Relaxed structures from a DFT study of the gas-phase ligand exchange TaCl5 + AlH3 → TaHCl4 + AlH2Cl

They can include metastable forms and fragments. Learned potentials proposed many of the starting structures.

A free molecule (5 Cl and 1 Ta atoms, singlet), relaxed in ωB97X-D3(BJ):
6
pbc="F F F"
Ta 0 0 0
Cl -1.203 -1.368 -1.35
Cl 1.889 -1.274 -0.394
Cl 1.045 1.817 -0.865
Cl -1.89 1.273 0.392
Cl 0.16 -0.448 2.217

A free molecule (4 Cl, 1 H and 1 Ta atoms, singlet), relaxed in ωB97X-D3(BJ):
6
pbc="F F F"
Ta 0.047 0.045 0.019
Cl -0.243 1.204 1.944
Cl 0.85 -1.853 1.026
Cl 1.86 0.374 -1.3
Cl -1.371 1.344 -1.234
H -1.143 -1.114 -0.455

The products' complex (1 Al, 5 Cl, 3 H and 1 Ta atoms, singlet), relaxed in ωB97X-D3(BJ):
10
pbc="F F F"
Ta -1.178 -0.242 0.371
Cl -0.091 1.839 -0.565
Cl -0.621 0.509 2.47
Cl -3.177 0.578 -0.327
Cl 3.089 0.997 0.694
Cl -1.604 -2.422 0.713
Al 1.57 0.323 -0.589
H 0.658 -0.658 0.446
H -0.552 -0.683 -1.206
H 1.906 -0.241 -2.007

An intermediate (1 Al, 5 Cl, 3 H and 1 Ta atoms, singlet), relaxed in ωB97X-D3(BJ):
10
pbc="F F F"
Ta 0.893 -0.753 0.287
Cl 1.391 -2.541 -0.998
Cl 2.376 -0.824 2.007
Cl 2.039 0.703 -1.077
Cl -0.069 1.356 1.351
Cl -0.862 -1.826 1.317
Al -1.395 1.164 -0.461
H -2.834 0.694 -0.031
H -0.512 -0.24 -0.875
H -1.027 2.268 -1.519
